Relaxed crystal structures

Mo9O26 (P2/c), relaxed in r2SCANh:
{"group": "P2/c", "cell": {"a": 14.526, "b": 4.081, "c": 16.865, "beta": 95.29}, "sites": [["Mo", "2e", 0, 0.0841, 0.25], ["Mo", "4g", 0.1109, 0.0853, 0.9557], ["Mo", "4g", 0.221, 0.0897, 0.6612], ["Mo", "4g", 0.3345, 0.0904, 0.367], ["Mo", "4g", 0.4527, 0.095, 0.582], ["O", "2a", 0, 0, 0], ["O", "2e", 0, 0.4966, 0.25], ["O", "4g", 0.0599, -0.0025, 0.3535], ["O", "4g", 0.1141, 0.0109, 0.7059], ["O", "4g", 0.1143, 0.4983, 0.9575], ["O", "4g", 0.1725, 0.0094, 0.5607], ["O", "4g", 0.2274, 0.4966, 0.1639], ["O", "4g", 0.2341, 0.0042, 0.4182], ["O", "4g", 0.2875, 0.0145, 0.2672], ["O", "4g", 0.3391, 0.4949, 0.8707], ["O", "4g", 0.3469, 0.0113, 0.6228], ["O", "4g", 0.4208, 0.0028, 0.4705], ["O", "4g", 0.4537, 0.4899, 0.078], ["O", "4g", 0.4603, 0.0119, 0.8357]]}

Y2Mo3O12 (Pbcn), relaxed in r2SCAN+U:
{"group": "Pbcn", "cell": {"a": 13.989, "b": 10.022, "c": 10.131}, "sites": [["Y", "8d", 0.1179, 0.2492, 0.0326], ["Mo", "4c", 0, 0.9741, 0.25], ["Mo", "8d", 0.1434, 0.3923, 0.3839], ["O", "8d", 0.033, 0.321, 0.4289], ["O", "8d", 0.0606, 0.1272, 0.8651], ["O", "8d", 0.0834, 0.0763, 0.1675], ["O", "8d", 0.1393, 0.434, 0.9114], ["O", "8d", 0.1641, 0.361, 0.215], ["O", "8d", 0.2355, 0.3211, 0.4798]]}

Y4Mo4O11 (Pbam), relaxed in r2SCAN+U:
{"group": "Pbam", "cell": {"a": 10.779, "b": 16.025, "c": 5.792}, "sites": [["Y", "4g", 0.0804, 0.0977, 0], ["Y", "4g", 0.1785, 0.7752, 0], ["Y", "4h", 0.1015, 0.2356, 0.5], ["Y", "4h", 0.1112, 0.9207, 0.5], ["Mo", "4g", 0.0995, 0.4276, 0], ["Mo", "4h", 0.0946, 0.4329, 0.5], ["Mo", "8i", 0.1374, 0.5879, 0.2528], ["O", "4e", 0, 0, 0.2524], ["O", "4g", 0.0469, 0.6589, 0], ["O", "4g", 0.2364, 0.5205, 0], ["O", "4h", 0.0407, 0.6579, 0.5], ["O", "4h", 0.2377, 0.5198, 0.5], ["O", "8i", 0.0349, 0.8269, 0.251], ["O", "8i", 0.1946, 0.3593, 0.2585], ["O", "8i", 0.2271, 0.1748, 0.2375]]}

MoO3 (P-62m), relaxed in r2SCAN+U:
{"group": "P-62m", "cell": {"a": 7.636, "c": 10.672}, "sites": [["Mo", "3f", 0.2655, 0, 0], ["O", "3f", 0.7758, 0, 0], ["O", "6i", 0.3965, 0, 0.1268]]}
